Relaxed crystal structures

AgNiO2 (R-3m), relaxed in r2SCAN+U:
{"group": "R-3m", "cell": {"a": 2.947, "c": 18.312}, "sites": [["Ag", "3a", 0, 0, 0], ["Ni", "3b", 0, 0, 0.5], ["O", "6c", 0, 0, 0.1123]]}

AgNi3O4 (Cmmm), relaxed in r2SCAN+U:
{"group": "Cmmm", "cell": {"a": 6.198, "b": 8.557, "c": 2.994}, "sites": [["Ag", "2a", 0, 0, 0], ["Ni", "2b", 0.5, 0, 0], ["Ni", "4f", 0.25, 0.25, 0.5], ["O", "4h", 0.2862, 0, 0.5], ["O", "4i", 0, 0.2629, 0]]}
